Relaxed structures: F-43m GaP(100) on P21/c ZnAs2(100)

4 cells of GaP(100) on 1 of ZnAs2(100), with [01-1] along [010]; the film is strained by +3.8% and −0.4% in the plane and −1.5% along its normal. The learned potential PET-MAD placed the film on the substrate, for up to three pairs of terminations. DFT then relaxed up to 6 Å on each side of the interface, with the rest of the substrate held and the rest of the film rigid, and the same atoms of each slab alone.

The interface (48 As, 28 Ga, 28 P and 24 Zn atoms), relaxed in r2SCAN+rVV10:
128
Lattice="7.6511 0 0 0 7.9776 0 0 0 60.48" pbc="T T F"
As 4.222 0.972 7.595
As 7.254 4.96 7.596
Zn 6.577 0.993 8.142
Zn 4.898 4.982 8.145
As 3.851 2.945 9.019
As 7.62 6.935 9.02
As 7.585 3.022 9.074
As 3.891 7.013 9.078
Zn 1.919 2.98 10.485
Zn 1.904 6.97 10.482
As 5.689 3 10.636
As 5.787 6.988 10.64
As 1.873 0.986 11.82
As 1.952 4.976 11.82
Zn 5.753 1.008 11.987
Zn 5.724 4.994 11.988
As 0.058 0.979 13.42
As 3.74 1.01 13.379
As 0.085 4.999 13.379
As 3.768 4.968 13.42
As 0.574 2.997 14.71
Zn 3.054 2.981 14.741
Zn 0.772 6.97 14.741
As 3.251 6.986 14.71
Zn 6.88 2.992 16.744
Zn 4.597 6.981 16.744
As 4.4 2.976 16.775
As 7.077 6.965 16.775
As 3.911 0.975 18.106
As 7.593 1.005 18.065
As 3.883 4.994 18.065
As 7.566 4.963 18.106
Zn 1.908 0.994 19.528
Zn 1.917 4.983 19.528
As 5.774 0.993 19.656
As 5.702 4.982 19.656
As 1.877 2.989 20.873
As 1.949 6.978 20.873
Zn 5.743 2.989 21.001
Zn 5.734 6.977 21.001
As 3.74 3.008 22.423
As 0.085 6.996 22.423
As 0.058 2.977 22.464
As 3.768 6.966 22.464
Zn 0.772 0.99 23.784
As 3.251 1.006 23.753
As 0.574 4.995 23.753
Zn 3.054 4.979 23.784
Zn 4.597 1.001 25.788
As 7.077 0.985 25.819
As 4.4 4.974 25.819
Zn 6.88 4.99 25.788
As 3.911 2.972 27.149
As 7.593 3.003 27.108
As 3.883 6.992 27.108
As 7.566 6.961 27.149
Zn 1.915 2.982 28.596
Zn 1.905 7.011 28.625
As 5.764 3.005 28.686
As 5.713 6.965 28.665
Zn 5.725 0.98 29.941
As 1.844 1.025 30.036
As 1.912 4.976 29.965
Zn 5.698 5.006 30.026
As 3.82 0.872 31.411
As 0.013 4.884 31.441
As 7.565 1.034 31.535
As 3.767 5.044 31.519
As 4.182 2.908 32.726
As 0.44 6.912 32.762
Zn 0.133 3.027 33.141
Zn 3.756 7.015 33.162
P 6.11 6.66 33.935
P 2.316 2.643 34.048
Ga 6.592 4.4 34.923
Ga 2.755 0.412 35.003
Ga 6.49 0.272 35.539
Ga 2.684 4.293 35.587
P 0.88 0.631 36.549
P 4.745 4.63 36.543
P 4.527 0.716 36.64
P 0.686 4.722 36.623
Ga 0.787 2.658 37.88
Ga 4.626 6.637 37.894
Ga 4.637 2.68 37.952
Ga 0.803 6.665 37.959
P 2.697 2.669 39.286
P 6.554 2.659 39.304
P 2.729 6.645 39.302
P 6.526 6.657 39.301
Ga 2.715 0.669 40.609
Ga 6.54 0.669 40.609
Ga 2.715 4.657 40.609
Ga 6.54 4.657 40.609
P 0.802 0.669 41.976
P 4.628 0.669 41.976
P 0.802 4.657 41.976
P 4.628 4.657 41.976
Ga 0.802 2.663 43.286
Ga 4.627 2.663 43.286
Ga 0.802 6.652 43.286
Ga 4.627 6.652 43.286
P 2.715 2.663 44.653
P 6.54 2.663 44.653
P 2.715 6.652 44.653
P 6.54 6.652 44.653
Ga 2.715 0.669 45.963
Ga 6.54 0.669 45.963
Ga 2.715 4.657 45.963
Ga 6.54 4.657 45.963
P 0.801 0.668 47.313
P 4.626 0.665 47.339
P 0.8 4.654 47.339
P 4.626 4.657 47.313
Ga 0.8 2.636 48.635
Ga 4.625 2.687 48.631
Ga 4.625 6.625 48.635
Ga 0.799 6.676 48.631
P 2.714 2.662 50.02
P 6.535 2.663 50.019
P 2.71 6.652 50.019
P 6.539 6.651 50.02
Ga 6.083 0.669 51.246
Ga 2.257 4.658 51.246
Ga 3.17 0.667 51.252
Ga 6.995 4.656 51.252
P 4.629 0.65 52.944
P 0.803 4.639 52.944

The strained slab of F-43m GaP(100) alone (28 Ga and 28 P atoms), relaxed in r2SCAN+rVV10:
56
Lattice="7.6511 0 0 0 7.9776 0 0 0 33.6" pbc="T T F"
P 2.643 2.624 7.144
P 6.471 6.613 7.144
Ga 6.539 0.098 8.807
Ga 2.713 1.161 8.807
Ga 2.714 4.087 8.807
Ga 6.54 5.149 8.807
P 0.8 0.623 10.088
P 4.626 0.636 10.087
P 0.801 4.625 10.088
P 4.626 4.612 10.088
Ga 0.774 2.624 11.414
Ga 4.643 2.624 11.425
Ga 0.818 6.612 11.425
Ga 4.6 6.613 11.414
P 2.707 2.624 12.784
P 6.537 2.623 12.802
P 2.711 6.612 12.802
P 6.532 6.612 12.784
Ga 2.71 0.629 14.102
Ga 6.535 0.629 14.102
Ga 2.71 4.617 14.102
Ga 6.535 4.617 14.102
P 0.797 0.629 15.469
P 4.623 0.629 15.469
P 0.797 4.617 15.469
P 4.623 4.617 15.469
Ga 0.797 2.623 16.779
Ga 4.623 2.623 16.779
Ga 0.797 6.612 16.779
Ga 4.623 6.612 16.779
P 2.71 2.623 18.146
P 6.535 2.623 18.146
P 2.71 6.612 18.146
P 6.535 6.612 18.146
Ga 2.71 0.629 19.456
Ga 6.535 0.629 19.456
Ga 2.71 4.617 19.456
Ga 6.535 4.617 19.456
P 0.796 0.628 20.805
P 4.621 0.625 20.832
P 0.796 4.614 20.832
P 4.621 4.617 20.805
Ga 0.795 2.596 22.128
Ga 4.62 2.647 22.124
Ga 0.794 6.636 22.124
Ga 4.62 6.585 22.128
P 2.709 2.622 23.513
P 6.531 2.623 23.512
P 2.705 6.612 23.512
P 6.535 6.611 23.513
Ga 3.165 0.627 24.744
Ga 6.078 0.629 24.739
Ga 2.253 4.617 24.739
Ga 6.99 4.616 24.744
P 4.624 0.61 26.437
P 0.798 4.599 26.437

The interface (48 As, 28 Ga, 28 P and 24 Zn atoms), relaxed in r2SCAN+rVV10:
128
Lattice="7.6511 0 0 0 7.9776 0 0 0 57.6" pbc="T T F"
As 4.222 0.972 6.823
As 7.254 4.96 6.824
Zn 6.577 0.993 7.37
Zn 4.898 4.982 7.373
As 3.851 2.945 8.247
As 7.62 6.935 8.247
As 7.585 3.022 8.302
As 3.891 7.013 8.305
Zn 1.919 2.98 9.713
Zn 1.904 6.97 9.71
As 5.689 3 9.863
As 5.787 6.988 9.868
As 1.873 0.986 11.047
As 1.952 4.976 11.047
Zn 5.753 1.008 11.214
Zn 5.724 4.994 11.215
As 0.058 0.979 12.648
As 3.74 1.01 12.607
As 0.085 4.999 12.607
As 3.768 4.968 12.648
As 0.574 2.997 13.937
As 3.251 6.986 13.937
Zn 3.054 2.981 13.968
Zn 0.772 6.97 13.968
As 4.4 2.976 16.003
Zn 6.88 2.992 15.972
Zn 4.597 6.981 15.972
As 7.077 6.965 16.003
As 3.911 0.975 17.333
As 7.593 1.005 17.292
As 3.883 4.994 17.292
As 7.566 4.963 17.333
Zn 1.908 0.994 18.755
Zn 1.917 4.983 18.755
As 5.774 0.993 18.883
As 5.702 4.982 18.883
As 1.877 2.989 20.1
As 1.949 6.978 20.1
Zn 5.743 2.989 20.229
Zn 5.734 6.977 20.229
As 0.058 2.977 21.691
As 3.74 3.008 21.65
As 0.085 6.996 21.65
As 3.768 6.966 21.691
Zn 0.772 0.99 23.012
As 3.251 1.006 22.981
As 0.574 4.995 22.981
Zn 3.054 4.979 23.012
Zn 4.597 1.001 25.016
As 7.077 0.985 25.047
As 4.4 4.974 25.047
Zn 6.88 4.99 25.016
As 7.593 3.003 26.336
As 3.883 6.992 26.336
As 3.911 2.972 26.377
As 7.566 6.961 26.377
Zn 1.927 2.973 27.808
Zn 1.892 6.976 27.828
As 5.765 3.019 27.914
As 5.717 7.012 27.918
As 1.891 4.961 29.147
As 1.929 0.998 29.207
Zn 5.892 5.022 29.229
Zn 5.638 1.037 29.261
As 3.865 5.069 30.586
As 7.642 1.158 30.698
As 3.754 0.94 30.827
As 0.092 4.835 30.795
As 0.574 7.027 31.701
As 3.086 3.126 31.782
Zn 2.997 6.745 32.163
Zn 0.47 1.985 32.989
Ga 4.214 2.155 33.62
Ga 0.086 6.013 33.823
P 2.3 5.803 34.427
P 6.251 1.835 34.511
P 5.627 5.764 34.48
P 2.174 1.732 34.602
Ga 2.233 3.811 35.836
Ga 6.004 7.742 35.821
Ga 6.037 3.875 35.869
Ga 2.189 7.71 35.892
P 0.313 3.822 37.217
P 4.123 3.776 37.244
P 0.262 7.768 37.232
P 4.116 7.791 37.234
Ga 0.291 1.805 38.527
Ga 4.12 5.785 38.54
Ga 4.11 1.796 38.553
Ga 0.288 5.793 38.552
P 2.202 1.801 39.917
P 6.027 1.801 39.917
P 2.202 5.79 39.917
P 6.027 5.79 39.917
Ga 2.202 3.795 41.228
Ga 6.027 3.795 41.228
Ga 2.202 7.784 41.228
Ga 6.027 7.784 41.228
P 0.289 3.795 42.594
P 4.115 3.795 42.594
P 0.289 7.784 42.594
P 4.115 7.784 42.594
Ga 0.289 1.801 43.905
Ga 4.114 1.801 43.905
Ga 0.289 5.79 43.905
Ga 4.114 5.79 43.905
P 2.202 1.801 45.272
P 6.027 1.801 45.272
P 2.202 5.79 45.272
P 6.027 5.79 45.272
Ga 2.204 3.796 46.579
Ga 6.028 3.796 46.578
Ga 2.203 7.784 46.578
Ga 6.03 7.785 46.579
P 0.287 3.793 47.94
P 4.117 3.794 47.94
P 0.291 7.783 47.94
P 4.113 7.782 47.94
Ga 0.283 1.801 49.278
Ga 4.109 1.8 49.277
Ga 0.284 5.789 49.277
Ga 4.109 5.79 49.278
P 2.197 1.608 50.731
P 6.023 1.997 50.733
P 6.022 5.597 50.731
P 2.197 5.986 50.733
Ga 2.199 3.797 50.818
Ga 6.025 7.786 50.818

The strained slab of F-43m GaP(100) alone (28 Ga and 28 P atoms), relaxed in r2SCAN+rVV10:
56
Lattice="7.6511 0 0 0 7.9776 0 0 0 30.24" pbc="T T F"
Ga 4.125 1.831 6.795
Ga 0.3 5.82 6.795
P 1.943 1.831 6.991
P 6.308 1.831 6.99
P 2.482 5.82 6.99
P 5.768 5.82 6.99
Ga 2.213 3.826 8.402
Ga 6.038 3.826 8.402
Ga 2.212 7.814 8.402
Ga 6.038 7.815 8.402
P 0.3 3.826 9.793
P 4.125 3.824 9.794
P 0.3 7.812 9.794
P 4.125 7.815 9.793
Ga 0.301 1.831 11.101
Ga 4.126 1.83 11.103
Ga 0.3 5.819 11.103
Ga 4.126 5.819 11.101
P 2.213 1.829 12.475
P 6.039 1.829 12.475
P 2.213 5.818 12.475
P 6.039 5.818 12.475
Ga 2.213 3.824 13.786
Ga 6.039 3.824 13.786
Ga 2.213 7.813 13.786
Ga 6.039 7.813 13.786
P 0.301 3.824 15.152
P 4.126 3.824 15.152
P 0.301 7.812 15.152
P 4.126 7.812 15.152
Ga 0.3 1.829 16.463
Ga 4.126 1.829 16.463
Ga 0.3 5.818 16.463
Ga 4.126 5.818 16.463
P 2.213 1.829 17.829
P 6.039 1.829 17.829
P 2.213 5.818 17.829
P 6.039 5.818 17.829
Ga 2.216 3.824 19.137
Ga 6.04 3.824 19.135
Ga 2.214 7.813 19.135
Ga 6.041 7.813 19.137
P 0.299 3.822 20.498
P 4.128 3.823 20.497
P 0.303 7.811 20.497
P 4.125 7.811 20.498
Ga 0.295 1.83 21.835
Ga 4.121 1.828 21.835
Ga 0.295 5.817 21.835
Ga 4.12 5.819 21.835
P 2.208 1.637 23.288
P 6.034 2.026 23.291
P 6.034 5.625 23.288
P 2.208 6.015 23.291
Ga 2.211 3.826 23.375
Ga 6.036 7.814 23.375
